Relaxed surfaces of B (R-3m)

Miller indices refer to the conventional cell with roughly a = 4.9 Å, c = 12.6 Å. A slab's termination, or an adsorbate's site, needn't be the most stable one. Unless it was free, the lattice is the bulk crystal's, which may come from another functional.

A (02-21) slab (B60), relaxed in r2SCAN:
60
Lattice="4.8986 0 0 -2.4493 8.4619 0 0 0 23.0855" pbc="T T F"
B 0 1.393 6.245
B 0.859 2.953 6.55
B 4.04 2.953 6.55
B 2.449 3.301 6.462
B 1.605 1.294 6.553
B 3.294 1.294 6.553
B 0 6.184 8.046
B 2.449 0.832 8.065
B 1.614 3.563 8.081
B 3.285 3.563 8.081
B 1.002 1.89 8.165
B 3.897 1.89 8.165
B 0 7.732 8.647
B -0.899 4.937 8.728
B 0.899 4.937 8.728
B -1.56 6.641 8.708
B 1.56 6.641 8.708
B 2.449 2.321 9.076
B 0 1.556 9.858
B 0 4.652 10.214
B -0.868 7.432 10.172
B 0.868 7.432 10.172
B -1.436 5.737 10.252
B 1.436 5.737 10.252
B 0.871 0.326 10.826
B 4.027 0.326 10.826
B 1.437 2.017 10.771
B 3.461 2.017 10.771
B 0 3.088 10.777
B 0 6.195 11.146
B 2.449 5.434 11.939
B 0 0.079 12.308
B 1.437 1.151 12.314
B 3.461 1.151 12.314
B 0.871 2.842 12.259
B 4.027 2.842 12.259
B -1.014 5.893 12.833
B 1.014 5.893 12.833
B 1.581 4.197 12.914
B 3.318 4.197 12.914
B 2.449 6.978 12.871
B 0 1.612 13.227
B 2.449 0.847 14.01
B 2.449 3.898 14.439
B -0.889 4.989 14.378
B 0.889 4.989 14.378
B -1.55 6.692 14.357
B 1.55 6.692 14.357
B 1.002 1.278 14.92
B 3.896 1.278 14.92
B 2.449 2.336 15.021
B 2.449 5.446 15.04
B -0.836 8.066 15.004
B 0.835 8.066 15.004
B 0.859 0.215 16.536
B 4.04 0.215 16.536
B 1.604 1.873 16.533
B 3.294 1.873 16.533
B 0 8.328 16.623
B 0 1.774 16.841

A (21-31) slab (B84), relaxed in r2SCAN:
84
Lattice="5.0398 0 0 -2.1022 10.8151 0 0 0 23.8847" pbc="T T F"
B 2.726 7.564 6.698
B 0.629 1.949 6.912
B 4.302 2.874 6.941
B 1.915 9.101 7.011
B 1.052 7.62 7.123
B 1.756 0.854 7.234
B 3.881 4.413 7.187
B -0.61 7.336 7.158
B 3.446 5.983 7.362
B 1.14 10.594 7.401
B 3.319 1.607 7.652
B -1.465 8.768 7.693
B 1.933 6.465 8.143
B -0.478 10.088 8.092
B 1.778 2.151 8.517
B 2.038 8.24 8.562
B 3.499 7.191 8.708
B 4.162 0.512 8.766
B 0.794 0.643 8.783
B -0.522 4.56 8.813
B 1.052 9.892 9.037
B 0.948 3.584 9.115
B 1 5.402 9.127
B 3.354 1.885 9.395
B 4.369 3.129 9.845
B -0.447 10.382 9.846
B -0.537 5.997 9.923
B 1.779 1.347 10.1
B 3.213 0.345 10.279
B 3.517 4.575 10.322
B 1.853 4.46 10.359
B 2.081 8.661 10.427
B 3.527 7.654 10.677
B 0.845 3.019 10.788
B -1.407 9.442 10.822
B 0.998 5.88 10.861
B 1.962 7.149 11.363
B -0.694 3.594 11.493
B -0.564 5.377 11.601
B 2.094 10.026 11.571
B 0.875 4.396 11.887
B 1.107 8.571 11.923
B 1.784 1.798 11.998
B -0.55 8.437 11.962
B 3.223 0.816 12.284
B 3.503 6.983 12.314
B 3.353 2.6 12.392
B -1.405 9.859 12.522
B 1.661 0.313 13.023
B 1.814 3.174 13.096
B 1.964 7.567 13.062
B 2.069 9.355 13.208
B 0.806 1.733 13.525
B -1.524 8.348 13.458
B 4.182 1.619 13.562
B -0.553 5.849 13.606
B 0.88 4.846 13.784
B 3.196 0.197 13.962
B 3.33 3.064 14.04
B 1.004 6.627 14.039
B -0.695 4.309 14.49
B 1.659 0.792 14.758
B 1.711 2.609 14.77
B -0.495 7.117 14.847
B 3.181 1.633 15.071
B 1.865 5.55 15.102
B 3.537 5.682 15.119
B 2.098 9.817 15.177
B -1.481 8.768 15.323
B 0.881 4.043 15.368
B -1.377 10.543 15.741
B 1.034 6.921 15.793
B -0.66 4.586 16.233
B 2.022 8.241 16.192
B 4.253 0.21 16.523
B -0.584 6.414 16.484
B 3.818 1.781 16.698
B 0.903 5.34 16.651
B 1.167 9.673 16.727
B -0.495 9.389 16.762
B 3.397 3.319 16.943
B -1.358 7.908 16.874
B 2.031 4.245 16.973
B 2.871 9.445 17.186

A (02-21) slab (B96), relaxed in r2SCAN with the first 36 atoms held:
96
Lattice="4.8986 0 0 -2.4493 8.4619 0 0 0 29.3595" pbc="T T F"
B 2.449 5.439 11.942
B 0 0.076 12.307
B 1.442 1.145 12.313
B 3.457 1.145 12.313
B 0.871 2.84 12.265
B 4.028 2.84 12.265
B 1.579 4.204 12.911
B 3.32 4.204 12.911
B -1.007 5.899 12.864
B 1.007 5.899 12.864
B 2.449 6.968 12.87
B 0 1.605 13.235
B 2.449 0.854 14.033
B 2.449 3.952 14.398
B -1.007 5.022 14.404
B 1.007 5.022 14.404
B -1.579 6.716 14.357
B 1.579 6.716 14.357
B 1.007 1.313 14.955
B 3.891 1.313 14.955
B 2.449 2.383 14.961
B -0.871 8.081 15.003
B 0.871 8.081 15.003
B 2.449 5.481 15.326
B 0 4.73 16.124
B 1.579 2.131 16.448
B 3.32 2.131 16.448
B 1.007 0.436 16.496
B 3.891 0.436 16.496
B 0 7.829 16.489
B -1.442 5.19 17.047
B 1.442 5.19 17.047
B -0.871 3.495 17.094
B 0.871 3.495 17.094
B 0 6.259 17.053
B 2.449 0.896 17.418
B 0 1.393 6.247
B 0.859 2.953 6.549
B 4.04 2.953 6.549
B 2.449 3.302 6.461
B 1.605 1.295 6.553
B 3.294 1.295 6.553
B 0 6.186 8.042
B 2.449 0.834 8.065
B 1.614 3.564 8.08
B 3.285 3.564 8.08
B 1.002 1.891 8.166
B 3.897 1.891 8.166
B 0 7.734 8.645
B -0.899 4.938 8.725
B 0.899 4.938 8.725
B -1.559 6.643 8.702
B 1.559 6.643 8.702
B 2.449 2.322 9.076
B 0 1.557 9.859
B 0 4.651 10.214
B -1.44 5.738 10.241
B 1.44 5.738 10.241
B -0.869 7.433 10.17
B 0.869 7.433 10.17
B 0.87 0.327 10.825
B 4.028 0.327 10.825
B 1.437 2.017 10.774
B 3.461 2.017 10.774
B 0 3.088 10.781
B 0 6.195 11.142
B 0 0.14 18.217
B -0.87 6.008 18.535
B 0.87 6.008 18.535
B 0 3.247 18.579
B 1.437 4.318 18.586
B 3.461 4.318 18.586
B 1.44 0.597 19.119
B 3.459 0.597 19.119
B 0 1.684 19.145
B -1.58 7.364 19.189
B 1.58 7.364 19.189
B 0 4.778 19.501
B 2.449 4.013 20.283
B 0.899 1.397 20.635
B 4 1.397 20.635
B 2.449 7.063 20.714
B -0.891 8.154 20.658
B 0.891 8.154 20.658
B -1.002 4.444 21.194
B 1.002 4.444 21.194
B 0 0.149 21.318
B 1.614 2.771 21.28
B 3.285 2.771 21.28
B 2.449 5.501 21.295
B -0.859 3.382 22.811
B 0.859 3.382 22.81
B 1.605 5.04 22.807
B 3.294 5.04 22.807
B 2.449 3.033 22.898
B 0 4.942 23.113
